Relaxed structures from a DFT study of NH3 adsorbed on Si(100)-(2×1), with one F on each dimer atom

They can include metastable forms and reference structures, such as a clean host or a free molecule. Learned potentials proposed many of the starting structures, and made any amorphous part.

A slab (F8H19NSi56), relaxed in r2SCAN+rVV10 with the first 32 atoms held:
84
Lattice="10.8715 0 0 0 10.8715 0 0 0 27" pbc="T T F"
H 0.805 0.805 5.004
H 6.24 0.804 5
H 1.912 1.912 5.004
H 7.35 1.914 5
H 3.523 3.523 5.004
H 8.957 3.522 5
H 4.63 4.63 5.004
H 10.068 4.632 5
H 0.804 6.24 5
H 6.241 6.241 5.004
H 7.348 7.348 5.004
H 1.914 7.35 5
H 3.522 8.957 5
H 8.959 8.959 5.004
H 4.632 10.068 5
H 10.066 10.066 5.004
Si 0 0 5.927
Si 5.436 0 5.927
Si 2.718 2.718 5.927
Si 8.154 2.718 5.927
Si 0 5.436 5.927
Si 5.436 5.436 5.927
Si 2.718 8.154 5.927
Si 8.154 8.154 5.927
Si 4.077 1.359 7.286
Si 9.513 1.359 7.286
Si 1.359 4.077 7.286
Si 6.795 4.077 7.286
Si 4.077 6.795 7.286
Si 9.513 6.795 7.286
Si 1.359 9.513 7.286
Si 6.795 9.513 7.286
Si 8.134 0.024 8.642
Si 5.456 2.701 8.643
Si 10.848 2.738 8.642
Si 8.171 5.417 8.644
Si 2.701 5.456 8.643
Si 0.024 8.134 8.642
Si 5.417 8.171 8.644
Si 2.738 10.848 8.642
Si 1.357 1.357 9.923
Si 4.08 4.08 9.935
Si 6.791 6.79 9.937
Si 9.515 9.515 9.923
Si 6.795 1.364 10.069
Si 9.507 4.077 10.07
Si 1.364 6.795 10.069
Si 4.077 9.507 10.07
Si 2.715 2.715 11.245
Si 8.158 8.158 11.245
Si 0 0 11.255
Si 5.435 5.434 11.28
Si 5.434 0.003 11.452
Si 8.145 2.725 11.471
Si 0.002 5.435 11.452
Si 2.725 8.145 11.47
Si 9.568 1.306 12.724
Si 4.021 1.421 12.712
Si 1.42 4.021 12.713
Si 9.461 6.855 12.711
Si 6.855 9.462 12.711
Si 1.306 9.568 12.725
Si 6.734 4.134 12.763
Si 4.135 6.733 12.761
Si 2.219 0.507 13.916
Si 0.507 2.219 13.917
Si 7.665 5.954 13.932
Si 5.954 7.665 13.93
Si 10.369 8.657 13.92
Si 8.658 10.368 13.92
Si 4.921 3.21 13.955
Si 3.211 4.92 13.953
F 2.608 0.126 15.426
F 0.125 2.608 15.426
F 5.295 2.656 15.417
F 2.667 5.298 15.418
F 8.151 5.593 15.424
F 5.59 8.148 15.423
F 10.749 8.266 15.429
F 8.266 10.75 15.428
N 5.374 5.314 16.222
H 6.263 4.955 16.551
H 5.291 6.265 16.563
H 4.65 4.776 16.684

A slab (F8H19NSi56), relaxed in r2SCAN+rVV10 with the first 32 atoms held:
84
Lattice="10.8715 0 0 0 10.8715 0 0 0 27" pbc="T T F"
H 0.805 0.805 5.004
H 6.24 0.804 5
H 1.912 1.912 5.004
H 7.35 1.914 5
H 3.523 3.523 5.004
H 8.957 3.522 5
H 4.63 4.63 5.004
H 10.068 4.632 5
H 0.804 6.24 5
H 6.241 6.241 5.004
H 7.348 7.348 5.004
H 1.914 7.35 5
H 3.522 8.957 5
H 8.959 8.959 5.004
H 4.632 10.068 5
H 10.066 10.066 5.004
Si 0 0 5.927
Si 5.436 0 5.927
Si 2.718 2.718 5.927
Si 8.154 2.718 5.927
Si 0 5.436 5.927
Si 5.436 5.436 5.927
Si 2.718 8.154 5.927
Si 8.154 8.154 5.927
Si 4.077 1.359 7.286
Si 9.513 1.359 7.286
Si 1.359 4.077 7.286
Si 6.795 4.077 7.286
Si 4.077 6.795 7.286
Si 9.513 6.795 7.286
Si 1.359 9.513 7.286
Si 6.795 9.513 7.286
Si 8.134 0.024 8.642
Si 5.455 2.701 8.643
Si 10.848 2.738 8.642
Si 8.171 5.417 8.643
Si 2.702 5.455 8.643
Si 0.024 8.134 8.642
Si 5.416 8.17 8.643
Si 2.738 10.848 8.642
Si 1.357 1.357 9.923
Si 4.082 4.081 9.936
Si 6.791 6.791 9.936
Si 9.515 9.515 9.923
Si 6.795 1.365 10.069
Si 9.508 4.077 10.069
Si 1.365 6.795 10.069
Si 4.077 9.508 10.069
Si 2.715 2.715 11.245
Si 8.157 8.158 11.244
Si 0.001 0 11.255
Si 5.437 5.435 11.282
Si 5.436 0.001 11.452
Si 8.146 2.727 11.471
Si 0 5.437 11.452
Si 2.726 8.146 11.471
Si 9.567 1.305 12.723
Si 4.019 1.416 12.711
Si 1.415 4.019 12.711
Si 9.456 6.853 12.711
Si 6.853 9.457 12.711
Si 1.305 9.567 12.725
Si 6.737 4.136 12.764
Si 4.136 6.736 12.761
Si 2.217 0.505 13.918
Si 0.505 2.216 13.918
Si 4.92 3.208 13.945
Si 3.209 4.919 13.94
Si 7.664 5.952 13.945
Si 5.954 7.663 13.941
Si 10.367 8.655 13.918
Si 8.656 10.367 13.918
F 2.607 0.125 15.427
F 0.123 2.607 15.427
F 5.28 2.687 15.423
F 2.7 5.284 15.423
F 8.188 5.59 15.422
F 5.586 8.175 15.422
F 10.747 8.265 15.427
F 8.265 10.749 15.427
N 5.511 5.377 16.225
H 6.168 4.68 16.556
H 4.608 5.15 16.627
H 5.79 6.264 16.628

A slab (F8H19NSi56), relaxed in r2SCAN+rVV10 with the first 32 atoms held:
84
Lattice="10.8715 0 0 0 10.8715 0 0 0 27" pbc="T T F"
H 0.805 0.805 5.004
H 6.24 0.804 5
H 1.912 1.912 5.004
H 7.35 1.914 5
H 3.523 3.523 5.004
H 8.957 3.522 5
H 4.63 4.63 5.004
H 10.068 4.632 5
H 0.804 6.24 5
H 6.241 6.241 5.004
H 7.348 7.348 5.004
H 1.914 7.35 5
H 3.522 8.957 5
H 8.959 8.959 5.004
H 4.632 10.068 5
H 10.066 10.066 5.004
Si 0 0 5.927
Si 5.436 0 5.927
Si 2.718 2.718 5.927
Si 8.154 2.718 5.927
Si 0 5.436 5.927
Si 5.436 5.436 5.927
Si 2.718 8.154 5.927
Si 8.154 8.154 5.927
Si 4.077 1.359 7.286
Si 9.513 1.359 7.286
Si 1.359 4.077 7.286
Si 6.795 4.077 7.286
Si 4.077 6.795 7.286
Si 9.513 6.795 7.286
Si 1.359 9.513 7.286
Si 6.795 9.513 7.286
Si 8.132 0.022 8.64
Si 5.456 2.698 8.642
Si 10.852 2.74 8.641
Si 8.174 5.419 8.644
Si 2.7 5.454 8.645
Si 0.024 8.13 8.645
Si 5.414 8.174 8.641
Si 2.735 10.853 8.644
Si 1.362 1.369 9.931
Si 4.08 4.074 9.932
Si 6.786 6.793 9.93
Si 9.512 9.514 9.923
Si 6.795 1.359 10.067
Si 9.521 4.084 10.067
Si 1.363 6.791 10.077
Si 4.071 9.506 10.067
Si 10.867 0.007 11.248
Si 8.147 8.16 11.248
Si 2.728 2.715 11.265
Si 5.441 5.426 11.262
Si 8.157 2.731 11.448
Si 5.424 10.87 11.448
Si 0.019 5.424 11.476
Si 2.732 8.136 11.476
Si 9.57 1.324 12.714
Si 4.035 1.418 12.728
Si 6.737 4.119 12.727
Si 9.452 6.855 12.715
Si 6.831 9.457 12.714
Si 1.3 9.574 12.716
Si 1.468 4.025 12.755
Si 4.133 6.685 12.751
Si 2.222 0.504 13.919
Si 0.512 2.221 13.919
Si 4.907 3.249 13.923
Si 7.651 5.933 13.918
Si 5.934 7.643 13.917
Si 10.311 8.715 13.894
Si 8.613 10.414 13.901
Si 3.15 5.005 14.138
H 1.324 6.895 14.167
N 1.811 6.372 14.891
F 2.593 0.077 15.423
F 0.125 2.632 15.426
F 5.389 2.767 15.379
F 8.076 5.562 15.423
F 5.518 8.028 15.424
F 10.672 8.35 15.43
F 8.247 10.78 15.418
H 1.102 5.922 15.469
H 2.275 7.05 15.495
F 3.363 4.769 15.743
